Relaxed structures: Fm-3m LiCl(100) on P42/mnm MnF2(100)

6 cells of LiCl(100) on 5 of MnF2(100), with [01-3] along [012]; the film is strained by +2.3% and +0.3% in the plane and −0.6% along its normal. The learned potential PET-MAD placed the film on the substrate, for up to three pairs of terminations. DFT then relaxed up to 6 Å on each side of the interface, with the rest of the substrate held and the rest of the film rigid, and the same atoms of each slab alone.

The interface (48 Cl, 80 F, 48 Li and 40 Mn atoms), relaxed in r2SCAN+rVV10:
216
Lattice="-6.5793 4.8354 0 -3.2897 -9.6708 0 0 0 53.76" pbc="T T F"
F -3.29 -8.201 7.283
F -6.579 -3.366 7.283
F -3.29 -3.366 7.283
F -6.579 1.47 7.283
F -3.29 1.47 7.283
Mn -4.935 -7.253 8.231
Mn -8.224 -2.418 8.231
Mn -4.935 -2.418 8.231
Mn -1.645 -2.418 8.231
Mn -4.935 2.418 8.231
F -6.579 -6.305 9.179
F -3.29 -6.305 9.179
F -6.579 -1.47 9.179
F -3.29 -1.47 9.179
F -6.579 3.366 9.179
F -8.224 -3.887 9.7
F -4.935 -3.887 9.7
F -1.645 -3.887 9.7
F -4.934 0.948 9.7
F -1.645 0.948 9.7
Mn -6.579 -4.835 10.648
Mn -3.29 -4.835 10.648
Mn -6.579 0 10.648
Mn -3.29 0 10.648
Mn 0 0 10.648
F -8.224 -5.783 11.597
F -4.935 -5.783 11.597
F -8.224 -0.948 11.597
F -4.935 -0.948 11.597
F -1.645 -0.948 11.597
F -3.29 -8.201 12.118
F -6.579 -3.366 12.118
F -3.29 -3.366 12.118
F -6.579 1.47 12.118
F -3.29 1.47 12.118
Mn -4.935 -7.253 13.066
Mn -8.224 -2.418 13.066
Mn -4.935 -2.418 13.066
Mn -1.645 -2.418 13.066
Mn -4.935 2.418 13.066
F -6.579 -6.305 14.014
F -3.29 -6.305 14.014
F -6.579 -1.47 14.014
F -3.29 -1.47 14.014
F -6.579 3.366 14.014
F -8.224 -3.887 14.536
F -4.935 -3.887 14.536
F -1.645 -3.887 14.536
F -4.934 0.948 14.536
F -1.645 0.948 14.536
Mn -6.579 -4.835 15.484
Mn -3.29 -4.835 15.484
Mn -6.579 0 15.484
Mn -3.29 0 15.484
Mn 0 0 15.484
F -8.224 -5.783 16.432
F -4.935 -5.783 16.432
F -8.224 -0.948 16.432
F -4.935 -0.948 16.432
F -1.645 -0.948 16.432
F -3.29 -8.201 16.953
F -6.579 -3.366 16.953
F -3.29 -3.366 16.953
F -6.579 1.47 16.953
F -3.29 1.47 16.953
Mn -4.935 -7.253 17.901
Mn -8.224 -2.418 17.901
Mn -4.935 -2.418 17.901
Mn -1.645 -2.418 17.901
Mn -4.935 2.418 17.901
F -6.579 -6.305 18.85
F -3.29 -6.305 18.85
F -6.579 -1.47 18.85
F -3.29 -1.47 18.85
F -6.579 3.366 18.85
F -8.224 -3.887 19.371
F -4.935 -3.887 19.371
F -1.645 -3.887 19.371
F -4.934 0.948 19.371
F -1.645 0.948 19.371
Mn -6.579 -4.835 20.319
Mn -3.29 -4.835 20.319
Mn -6.579 0 20.319
Mn -3.29 0 20.319
Mn 0 0 20.319
F -8.226 -0.957 21.247
F -8.228 -5.794 21.257
F -4.934 -5.787 21.262
F -4.93 -0.958 21.262
F -1.645 -0.961 21.256
F -3.3 -8.212 21.817
F -6.579 -3.384 21.809
F -3.28 -3.379 21.814
F -6.586 1.449 21.815
F -3.285 1.463 21.807
Mn -8.24 -2.402 22.733
Mn -4.921 -2.425 22.743
Mn -4.936 2.409 22.738
Mn -4.93 -7.218 22.766
Mn -1.648 -2.403 22.755
F -6.602 -6.267 23.646
F -6.575 -1.434 23.597
F -6.577 3.411 23.633
F -3.276 -6.221 23.665
F -3.287 -1.43 23.678
F -8.211 -3.819 24.262
F -4.924 -3.827 24.297
F -1.6 -3.83 24.294
F -4.971 0.987 24.292
F -1.684 1.004 24.256
Mn -3.307 -9.646 25.117
Mn -6.574 -0.062 25.114
Mn -6.576 -4.851 25.16
Mn -3.266 -4.792 25.249
Mn -3.321 -0.012 25.23
F -4.91 -5.903 25.908
F -5.002 -1.101 25.943
F -8.178 -1.046 25.932
F -8.267 -5.795 25.994
F -1.621 -0.897 26.061
Li -5.187 -6.877 27.347
Cl -3.313 -8.231 27.358
Cl -3.027 -3.406 27.412
Li -8.004 -2.067 27.403
Cl -6.465 -3.93 27.536
Li -4.977 -2.017 27.521
Cl -3.502 1.154 27.467
Li -8.323 -5.324 27.747
Li -1.685 -0.424 27.837
Cl -6.649 -0.73 28.626
Cl -6.576 3.162 28.833
Li -7.73 1.213 28.866
Cl -3.849 -5.385 31.145
Cl -8.73 -3.726 31.192
Cl -2.256 -0.485 31.211
Cl -3.806 2.705 31.231
Li -6.281 3.536 31.219
Li -7.794 -1.382 31.263
Li -4.626 -7.768 31.414
Li -6.266 -4.577 31.396
Cl -5.405 -2.19 31.357
Li -4.612 0.301 31.357
Cl -7.253 1.086 31.365
Li -3.09 -2.961 31.482
Cl -4.66 -7.782 33.815
Li -3.838 -5.364 33.815
Cl -6.305 -4.558 33.815
Li -8.772 -3.752 33.815
Cl -3.015 -2.947 33.815
Li -5.482 -2.141 33.815
Cl -7.95 -1.335 33.815
Li -2.193 -0.529 33.815
Cl -4.66 0.277 33.815
Li -7.127 1.083 33.815
Li -3.837 2.695 33.815
Cl -6.305 3.501 33.815
Li -4.66 -7.782 36.34
Cl -3.838 -5.364 36.34
Li -6.305 -4.558 36.34
Cl -8.772 -3.752 36.34
Li -3.015 -2.947 36.34
Cl -5.482 -2.141 36.34
Li -7.95 -1.335 36.34
Cl -2.193 -0.529 36.34
Li -4.66 0.277 36.34
Cl -7.127 1.083 36.34
Cl -3.837 2.695 36.34
Li -6.305 3.501 36.34
Cl -4.66 -7.782 38.866
Li -3.838 -5.364 38.866
Cl -6.305 -4.558 38.866
Li -8.772 -3.752 38.866
Cl -3.015 -2.947 38.866
Li -5.482 -2.141 38.866
Cl -7.95 -1.335 38.866
Li -2.193 -0.529 38.866
Cl -4.66 0.277 38.866
Li -7.127 1.083 38.866
Li -3.837 2.695 38.866
Cl -6.305 3.501 38.866
Li -4.66 -7.782 41.391
Cl -3.838 -5.364 41.391
Li -6.305 -4.558 41.391
Cl -8.772 -3.752 41.391
Li -3.015 -2.947 41.391
Cl -5.482 -2.141 41.391
Li -7.95 -1.335 41.391
Cl -2.193 -0.529 41.391
Li -4.66 0.277 41.391
Cl -7.127 1.083 41.391
Cl -3.837 2.695 41.391
Li -6.305 3.501 41.391
Cl -4.661 -7.784 43.888
Cl -6.306 -4.56 43.888
Cl -3.017 -2.949 43.888
Cl -7.951 -1.337 43.888
Cl -4.661 0.275 43.888
Cl -6.306 3.499 43.888
Li -3.825 -5.359 43.952
Li -8.759 -3.748 43.952
Li -5.47 -2.136 43.952
Li -2.18 -0.524 43.952
Li -7.115 1.088 43.952
Li -3.825 2.7 43.952
Li -4.655 -7.78 46.301
Li -6.299 -4.556 46.301
Li -3.01 -2.945 46.301
Li -7.944 -1.333 46.301
Li -4.655 0.279 46.301
Li -6.299 3.503 46.301
Cl -3.835 -5.366 46.476
Cl -8.77 -3.754 46.476
Cl -5.48 -2.142 46.476
Cl -2.19 -0.531 46.476
Cl -7.125 1.081 46.476
Cl -3.835 2.693 46.476

The strained slab of Fm-3m LiCl(100) alone (48 Cl and 48 Li atoms), relaxed in r2SCAN+rVV10:
96
Lattice="-6.5793 4.8354 0 -3.2897 -9.6708 0 0 0 32" pbc="T T F"
Cl -4.645 -7.777 7.132
Cl -6.289 -4.555 7.131
Cl -2.999 -2.941 7.13
Cl -7.932 -1.33 7.131
Cl -4.647 0.285 7.129
Cl -6.289 3.511 7.131
Li -3.84 -5.351 7.314
Li -8.769 -3.743 7.314
Li -5.485 -2.121 7.313
Li -2.18 -0.512 7.313
Li -7.12 1.095 7.313
Li -3.833 2.708 7.314
Li -4.648 -7.77 9.646
Li -6.299 -4.536 9.644
Li -3.005 -2.935 9.633
Li -7.942 -1.319 9.641
Li -4.637 0.285 9.64
Li -6.288 3.505 9.644
Cl -3.821 -5.358 9.715
Cl -8.755 -3.745 9.716
Cl -5.467 -2.133 9.713
Cl -2.177 -0.52 9.714
Cl -7.112 1.09 9.712
Cl -3.823 2.699 9.715
Cl -4.645 -7.774 12.211
Li -3.823 -5.356 12.211
Cl -6.29 -4.55 12.211
Li -8.757 -3.744 12.211
Cl -3 -2.938 12.211
Li -5.467 -2.132 12.211
Cl -7.935 -1.326 12.211
Li -2.178 -0.52 12.211
Cl -4.645 0.285 12.211
Li -7.112 1.091 12.211
Li -3.823 2.703 12.211
Cl -6.29 3.509 12.211
Li -4.645 -7.774 14.736
Cl -3.823 -5.356 14.736
Li -6.29 -4.55 14.736
Cl -8.757 -3.744 14.736
Li -3 -2.938 14.736
Cl -5.467 -2.132 14.736
Li -7.935 -1.326 14.736
Cl -2.178 -0.52 14.736
Li -4.645 0.285 14.736
Cl -7.112 1.091 14.736
Cl -3.823 2.703 14.736
Li -6.29 3.509 14.736
Cl -4.645 -7.774 17.261
Li -3.823 -5.356 17.261
Cl -6.29 -4.55 17.261
Li -8.757 -3.744 17.261
Cl -3 -2.938 17.261
Li -5.467 -2.132 17.261
Cl -7.935 -1.326 17.261
Li -2.178 -0.52 17.261
Cl -4.645 0.285 17.261
Li -7.112 1.091 17.261
Li -3.823 2.703 17.261
Cl -6.29 3.509 17.261
Li -4.645 -7.774 19.786
Cl -3.823 -5.356 19.786
Li -6.29 -4.55 19.786
Cl -8.757 -3.744 19.786
Li -3 -2.938 19.786
Cl -5.467 -2.132 19.786
Li -7.935 -1.326 19.786
Cl -2.178 -0.52 19.786
Li -4.645 0.285 19.786
Cl -7.112 1.091 19.786
Cl -3.823 2.703 19.786
Li -6.29 3.509 19.786
Cl -4.646 -7.776 22.283
Li -3.81 -5.351 22.347
Cl -6.291 -4.552 22.283
Li -8.744 -3.739 22.347
Cl -3.002 -2.94 22.283
Li -5.455 -2.127 22.347
Cl -7.936 -1.328 22.283
Li -2.165 -0.516 22.347
Cl -4.646 0.283 22.283
Li -7.1 1.096 22.347
Li -3.81 2.708 22.347
Cl -6.291 3.507 22.283
Li -4.64 -7.772 24.697
Li -6.284 -4.548 24.697
Li -2.995 -2.936 24.697
Li -7.929 -1.324 24.697
Li -4.64 0.287 24.697
Li -6.284 3.511 24.697
Cl -3.82 -5.358 24.871
Cl -8.755 -3.746 24.871
Cl -5.465 -2.134 24.871
Cl -2.175 -0.522 24.871
Cl -7.11 1.09 24.871
Cl -3.82 2.701 24.871
